Relaxed structures: Cmcm TiSi2(010) on F-43m InP(110)

6 cells of TiSi2(010) on 3 of InP(110), with [001] along [1-1-2]; the film is strained by +1.1% and −3.5% in the plane and +1.1% along its normal. The learned potential PET-MAD placed the film on the substrate, for up to three pairs of terminations. DFT then relaxed up to 6 Å on each side of the interface, with the rest of the substrate held and the rest of the film rigid, and the same atoms of each slab alone.

The strained slab of Cmcm TiSi2(010) alone (48 Si and 24 Ti atoms), relaxed in r2SCAN+rVV10:
72
Lattice="4.162 5.886 0 -8.3241 5.886 0 0 0 25.6" pbc="T T F"
Si -0.456 6.048 6.223
Ti -0.122 3.671 6.971
Ti -2.803 5.568 6.976
Ti 1.896 6.524 6.971
Ti -5.671 7.5 7.039
Ti -0.787 8.42 6.976
Ti -3.564 10.48 7.039
Si 0.198 1.17 7.067
Si -5.27 5.037 7.15
Si 2.302 4.097 7.431
Si -3.212 7.996 7.424
Si -2.533 3.102 7.513
Si -1.416 4.683 8.926
Si 0.511 7.408 8.926
Si 1.238 2.566 8.958
Si 3.391 5.61 8.958
Si -4.29 6.492 8.972
Si -2.154 9.514 8.971
Ti -1.173 2.14 9.688
Ti -3.899 4.067 9.685
Ti 0.984 5.029 9.728
Ti -6.693 6.043 9.709
Ti -1.888 7.06 9.728
Ti -4.617 8.99 9.68
Si 0.235 1.144 11.723
Si -2.534 3.102 11.727
Si -0.109 3.594 11.665
Si 2.319 4.085 11.732
Si -5.304 5.061 11.724
Si -2.879 5.553 11.665
Si -0.453 6.045 11.723
Si 1.973 6.538 11.665
Si -5.657 7.515 11.664
Si -3.226 8.006 11.731
Si -0.797 8.497 11.665
Si -3.574 10.462 11.664
Ti 1.281 2.612 13.692
Ti -1.494 4.574 13.692
Ti 3.362 5.555 13.692
Ti -4.269 6.536 13.692
Ti 0.587 7.517 13.692
Ti -2.188 9.479 13.692
Si -1.147 2.122 14.339
Si -3.922 4.084 14.339
Si 0.934 5.065 14.339
Si -6.696 6.046 14.339
Si -1.84 7.027 14.339
Si -4.615 8.989 14.339
Si -0.107 3.591 15.923
Si -2.882 5.553 15.923
Si 1.974 6.534 15.923
Si -5.656 7.515 15.923
Si -0.801 8.496 15.923
Si -3.575 10.458 15.923
Ti 0.242 1.138 16.476
Ti -2.533 3.1 16.476
Ti 2.323 4.081 16.476
Ti -5.308 5.062 16.476
Ti -0.452 6.043 16.476
Ti -3.227 8.005 16.476
Si -1.145 2.121 18.524
Si 1.288 2.61 18.497
Si -3.92 4.083 18.524
Si -1.487 4.572 18.497
Si 0.936 5.064 18.524
Si 3.369 5.553 18.497
Si -6.694 6.045 18.524
Si -4.261 6.534 18.497
Si -1.839 7.026 18.524
Si 0.594 7.515 18.497
Si -4.613 8.988 18.524
Si -2.18 9.477 18.497

The interface (33 In, 33 P, 48 Si and 24 Ti atoms), relaxed in r2SCAN+rVV10:
138
Lattice="4.162 5.886 0 -8.3241 5.886 0 0 0 50.4" pbc="T T F"
P -2.083 4.235 7.682
P 2.079 4.235 7.682
P -2.083 10.121 7.682
In -4.165 5.468 8.343
In -0.003 5.468 8.343
In -4.165 11.354 8.343
In -2.078 2.93 9.902
In -6.24 8.816 9.902
In -2.078 8.816 9.902
P 0.002 1.466 10.002
P -4.16 7.352 10.002
P 0.002 7.352 10.002
P -2.08 4.383 12.036
P 2.082 4.383 12.036
P -2.08 10.269 12.036
In -4.16 5.865 12.096
In 0.002 5.865 12.096
In -4.16 11.752 12.096
P 0 1.472 14.142
In -2.081 2.943 14.142
In 2.081 2.943 14.142
P -4.162 7.357 14.142
P 0 7.357 14.142
In -2.081 8.829 14.142
In 0 0 16.223
P -6.243 4.414 16.223
P -2.081 4.415 16.223
P 2.081 4.415 16.223
In -4.162 5.886 16.223
In 0 5.886 16.223
P 0 1.472 18.304
In -2.081 2.943 18.304
In 2.081 2.943 18.304
P -4.162 7.357 18.304
P 0 7.357 18.304
In -2.081 8.829 18.304
In 0 0 20.385
P -6.243 4.414 20.385
P -2.081 4.415 20.385
P 2.081 4.415 20.385
In -4.162 5.886 20.385
In 0 5.886 20.385
P 0 1.472 22.466
In -2.081 2.943 22.466
In 2.081 2.943 22.466
P -4.162 7.357 22.466
P 0 7.357 22.466
In -2.081 8.829 22.466
P 2.106 4.424 24.539
P -2.051 4.464 24.547
In -8.308 5.875 24.517
In -4.173 5.866 24.521
In 0.052 5.913 24.543
P -2.082 10.271 24.589
P 0.072 1.556 26.503
P -4.168 7.306 26.597
P 0.072 7.455 26.592
In -1.984 3.037 26.656
In -2.097 8.797 26.703
In -6.175 8.899 26.663
In 0.277 5.966 28.603
In -0.039 0.447 28.746
In -4.63 5.957 28.677
P 2.348 4.391 28.778
P -1.574 4.029 29.134
P -2.246 9.156 29.288
Si -0.096 3.12 30.638
Si -2.954 5.172 30.551
Si -0.813 8.065 30.643
Si -5.797 7.175 30.688
Si -3.684 10.125 30.698
Si 1.918 6.136 30.932
Ti -5.363 4.674 31.293
Ti -3.279 7.65 31.325
Ti -2.547 2.769 31.366
Ti 2.252 3.717 31.375
Ti -0.544 5.609 31.378
Ti 0.182 0.765 31.455
Si 1.222 2.23 33.342
Si -3.988 3.705 33.341
Si -1.563 4.177 33.326
Si -4.324 6.158 33.277
Si 0.524 7.133 33.305
Si -2.259 9.085 33.276
Si -1.221 1.74 33.401
Si 0.867 4.683 33.39
Si 3.296 5.165 33.352
Si -6.738 5.649 33.377
Si -1.904 6.638 33.359
Si -4.676 8.596 33.366
Ti -0.865 8.12 35.349
Ti -0.17 3.214 35.386
Ti -2.943 5.17 35.357
Ti 1.906 6.153 35.379
Ti -5.711 7.132 35.362
Ti -3.629 10.071 35.368
Si 0.178 0.757 35.98
Si -2.596 2.719 35.98
Si 2.26 3.7 35.98
Si -5.371 4.681 35.98
Si -0.515 5.662 35.98
Si -3.29 7.624 35.98
Si 1.22 2.227 37.542
Si -1.555 4.189 37.542
Si 3.301 5.17 37.542
Si -4.329 6.151 37.542
Si 0.526 7.132 37.542
Si -2.248 9.094 37.542
Ti -1.206 1.736 38.148
Ti -3.981 3.698 38.148
Ti 0.875 4.679 38.148
Ti -6.755 5.66 38.148
Ti -1.9 6.641 38.148
Ti -4.674 8.603 38.148
Si -0.164 3.21 40.132
Si -2.939 5.172 40.132
Si 1.917 6.153 40.132
Si -5.714 7.134 40.132
Si -0.858 8.115 40.132
Si -3.632 10.077 40.132
Si 0.182 0.757 40.188
Si -2.593 2.719 40.188
Si 2.263 3.7 40.188
Si -5.367 4.681 40.188
Si -0.512 5.662 40.188
Si -3.286 7.624 40.188
Ti 1.219 2.224 42.126
Ti -1.556 4.186 42.126
Ti 3.3 5.167 42.126
Ti -4.331 6.148 42.126
Ti 0.525 7.129 42.126
Ti -2.25 9.091 42.126
Si -1.208 1.733 42.756
Si -3.983 3.695 42.756
Si 0.873 4.676 42.756
Si -6.758 5.657 42.756
Si -1.902 6.638 42.756
Si -4.677 8.6 42.756

The strained slab of Cmcm TiSi2(010) alone (48 Si and 24 Ti atoms), relaxed in r2SCAN+rVV10:
72
Lattice="4.162 5.886 0 -8.3241 5.886 0 0 0 25.6" pbc="T T F"
Si -0.145 3.246 6.921
Si -2.919 5.208 6.921
Si 1.936 6.189 6.921
Si -5.694 7.17 6.921
Si -0.838 8.151 6.921
Si -3.613 10.113 6.92
Ti 0.202 0.794 7.403
Ti -2.572 2.756 7.403
Ti 2.283 3.737 7.402
Ti -5.347 4.718 7.402
Ti -0.491 5.699 7.403
Ti -3.266 7.661 7.402
Si -1.185 1.775 9.4
Si 1.243 2.265 9.368
Si -3.96 3.737 9.4
Si -1.532 4.228 9.368
Si 0.896 4.718 9.4
Si 3.323 5.208 9.368
Si -6.734 5.699 9.4
Si -4.307 6.19 9.368
Si -1.879 6.68 9.4
Si 0.549 7.171 9.368
Si -4.653 8.642 9.4
Si -2.226 9.133 9.368
Ti -0.146 3.247 11.379
Ti -2.92 5.209 11.379
Ti 1.935 6.19 11.379
Ti -5.695 7.171 11.379
Ti -0.839 8.152 11.379
Ti -3.614 10.114 11.379
Si 0.201 0.794 12.022
Si -2.574 2.756 12.022
Si 2.282 3.737 12.022
Si -5.348 4.718 12.022
Si -0.493 5.699 12.022
Si -3.267 7.661 12.022
Si 1.242 2.265 13.585
Si -1.532 4.227 13.585
Si 3.323 5.208 13.585
Si -4.307 6.189 13.585
Si 0.549 7.17 13.585
Si -2.226 9.132 13.585
Ti -1.184 1.774 14.191
Ti -3.958 3.736 14.191
Ti 0.897 4.717 14.191
Ti -6.733 5.698 14.191
Ti -1.877 6.679 14.191
Ti -4.652 8.641 14.191
Si 0.204 0.794 16.231
Si -2.57 2.756 16.231
Si -0.142 3.248 16.174
Si 2.285 3.737 16.231
Si -5.345 4.718 16.231
Si -2.916 5.21 16.174
Si -0.489 5.699 16.231
Si 1.939 6.191 16.174
Si -5.691 7.172 16.174
Si -3.264 7.661 16.231
Si -0.835 8.153 16.174
Si -3.61 10.115 16.174
Ti 1.241 2.261 18.168
Ti -1.534 4.223 18.168
Ti 3.322 5.204 18.168
Ti -4.308 6.185 18.168
Ti 0.547 7.166 18.168
Ti -2.227 9.128 18.168
Si -1.186 1.77 18.798
Si -3.961 3.732 18.798
Si 0.895 4.713 18.798
Si -6.735 5.694 18.798
Si -1.88 6.675 18.798
Si -4.654 8.637 18.798

The interface (33 In, 33 P, 48 Si and 24 Ti atoms), relaxed in r2SCAN+rVV10:
138
Lattice="4.162 5.886 0 -8.3241 5.886 0 0 0 48" pbc="T T F"
P -2.083 4.235 6.596
P 2.079 4.235 6.596
P -2.083 10.121 6.596
In -4.165 5.468 7.257
In -0.003 5.468 7.257
In -4.165 11.354 7.257
In -2.078 2.93 8.816
In -6.24 8.816 8.816
In -2.078 8.816 8.816
P 0.002 1.466 8.916
P -4.16 7.352 8.916
P 0.002 7.352 8.916
P -2.08 4.383 10.95
P 2.082 4.383 10.95
P -2.08 10.269 10.95
In -4.16 5.865 11.01
In 0.002 5.865 11.01
In -4.16 11.752 11.01
P 0 1.472 13.056
In -2.081 2.943 13.056
In 2.081 2.943 13.056
P -4.162 7.357 13.056
P 0 7.357 13.056
In -2.081 8.829 13.056
In 0 0 15.137
P -6.243 4.414 15.137
P -2.081 4.415 15.137
P 2.081 4.415 15.137
In -4.162 5.886 15.137
In 0 5.886 15.137
P 0 1.472 17.218
In -2.081 2.943 17.218
In 2.081 2.943 17.218
P -4.162 7.357 17.218
P 0 7.357 17.218
In -2.081 8.829 17.218
In 0 0 19.299
P -6.243 4.414 19.299
P -2.081 4.415 19.299
P 2.081 4.415 19.299
In -4.162 5.886 19.299
In 0 5.886 19.299
P 0 1.472 21.38
In -2.081 2.943 21.38
In 2.081 2.943 21.38
P -4.162 7.357 21.38
P 0 7.357 21.38
In -2.081 8.829 21.38
P -2.102 4.418 23.436
In -4.185 5.846 23.411
In -8.279 5.877 23.445
P 2.11 4.448 23.457
In -0.009 5.875 23.456
P -2.077 10.237 23.523
P 0.039 1.684 25.344
In -2.158 2.924 25.482
P -4.135 7.274 25.495
In -6.099 8.849 25.524
P -0.021 7.284 25.581
In -2.103 8.761 25.647
In 0.003 0.46 27.497
In 0.058 5.661 27.536
P -2.139 4.297 27.616
P 2.377 4.493 27.553
In -4.261 5.873 27.607
P -2.314 10.459 27.553
Si -1.799 3.064 29.596
Si -5.346 9.883 29.748
Si -4.83 7.394 29.817
Si -2.706 10.281 29.832
Si -2.353 7.812 29.93
Si -7.282 6.989 29.98
Si 0.545 3.459 30.124
Si 0.304 6.004 30.081
Si 2.795 6.565 30.084
Si -0.015 8.432 30.084
Si -4.448 4.924 30.212
Si -2.051 5.472 30.268
Ti -3.775 8.844 31.902
Ti 1.769 4.938 31.969
Ti -5.884 5.933 31.994
Ti -0.287 1.949 32.119
Ti -3.077 3.964 32.129
Ti -1.006 6.939 32.144
Si -0.643 4.436 32.639
Si 1.443 7.389 32.638
Si -6.196 8.374 32.641
Si -4.124 11.281 32.64
Si -3.44 6.418 32.667
Si -1.365 9.38 32.67
Si -1.702 2.981 34.231
Si -4.488 4.956 34.249
Si 0.382 5.924 34.227
Si -7.243 6.894 34.209
Si -2.412 7.898 34.24
Si -5.173 9.845 34.227
Ti 0.721 3.474 34.843
Ti -2.054 5.436 34.843
Ti 2.802 6.417 34.843
Ti -4.829 7.398 34.843
Ti 0.027 8.379 34.843
Ti -2.748 10.341 34.843
Si -0.319 2.003 36.824
Si -3.094 3.965 36.824
Si -0.667 4.455 36.845
Si 1.762 4.946 36.824
Si -5.869 5.927 36.824
Si -3.442 6.417 36.845
Si -1.013 6.908 36.824
Si 1.414 7.398 36.845
Si -6.217 8.379 36.845
Si -3.788 8.87 36.824
Si -1.361 9.36 36.845
Si -4.136 11.322 36.845
Ti -1.709 2.981 38.794
Ti -4.484 4.943 38.794
Ti 0.372 5.924 38.794
Ti -7.258 6.905 38.794
Ti -2.403 7.886 38.794
Ti -5.177 9.848 38.794
Si 0.718 3.472 39.499
Si -2.056 5.434 39.499
Si 2.799 6.415 39.499
Si -4.831 7.396 39.499
Si 0.025 8.377 39.499
Si -2.75 10.339 39.499
Si -0.323 1.999 41.21
Si -3.098 3.961 41.21
Si 1.758 4.942 41.21
Si -5.872 5.923 41.21
Si -1.016 6.904 41.21
Si -3.791 8.866 41.21
Ti -0.669 4.45 41.452
Ti -3.444 6.412 41.452
Ti 1.412 7.394 41.452
Ti -6.219 8.374 41.452
Ti -1.363 9.355 41.452
Ti -4.138 11.318 41.452

The strained slab of Cmcm TiSi2(010) alone (48 Si and 24 Ti atoms), relaxed in r2SCAN+rVV10:
72
Lattice="4.162 5.886 0 -8.3241 5.886 0 0 0 25.6" pbc="T T F"
Si -1.686 2.981 6.992
Si 0.743 3.471 7.049
Si -4.462 4.944 6.992
Si -2.033 5.434 7.049
Si 0.395 5.924 6.992
Si 2.824 6.414 7.049
Si -7.236 6.905 6.993
Si -4.809 7.397 7.049
Si -2.381 7.887 6.992
Si 0.048 8.377 7.049
Si -5.155 9.848 6.992
Si -2.728 10.34 7.05
Ti -0.299 2 9.13
Ti -3.074 3.962 9.13
Ti 1.782 4.943 9.131
Ti -5.849 5.924 9.131
Ti -0.993 6.905 9.13
Ti -3.768 8.867 9.131
Si -0.646 4.453 9.627
Si -3.421 6.415 9.627
Si 1.435 7.396 9.627
Si -6.196 8.377 9.628
Si -1.34 9.358 9.628
Si -4.115 11.32 9.628
Si -1.687 2.981 11.245
Si -4.462 4.944 11.246
Si 0.394 5.925 11.245
Si -7.236 6.905 11.246
Si -2.381 7.886 11.246
Si -5.155 9.848 11.246
Ti 0.741 3.472 11.911
Ti -2.034 5.434 11.911
Ti 2.822 6.415 11.911
Ti -4.808 7.396 11.911
Ti 0.047 8.377 11.911
Ti -2.727 10.339 11.911
Si -0.299 2.001 13.892
Si -3.074 3.963 13.892
Si -0.647 4.453 13.913
Si 1.782 4.944 13.892
Si -5.848 5.925 13.892
Si -3.422 6.415 13.913
Si -0.993 6.906 13.892
Si 1.434 7.396 13.913
Si -6.196 8.377 13.913
Si -3.767 8.868 13.892
Si -1.341 9.358 13.913
Si -4.115 11.32 13.913
Ti -1.689 2.978 15.863
Ti -4.463 4.94 15.863
Ti 0.392 5.921 15.863
Ti -7.238 6.902 15.863
Ti -2.382 7.883 15.863
Ti -5.157 9.845 15.863
Si 0.739 3.47 16.567
Si -2.036 5.432 16.567
Si 2.82 6.413 16.567
Si -4.811 7.394 16.567
Si 0.045 8.375 16.567
Si -2.73 10.337 16.567
Si -0.302 1.997 18.277
Si -3.077 3.959 18.277
Si 1.778 4.94 18.277
Si -5.852 5.921 18.277
Si -0.996 6.902 18.277
Si -3.771 8.864 18.277
Ti -0.649 4.448 18.52
Ti -3.424 6.41 18.52
Ti 1.432 7.391 18.52
Ti -6.198 8.372 18.52
Ti -1.343 9.353 18.52
Ti -4.117 11.315 18.52
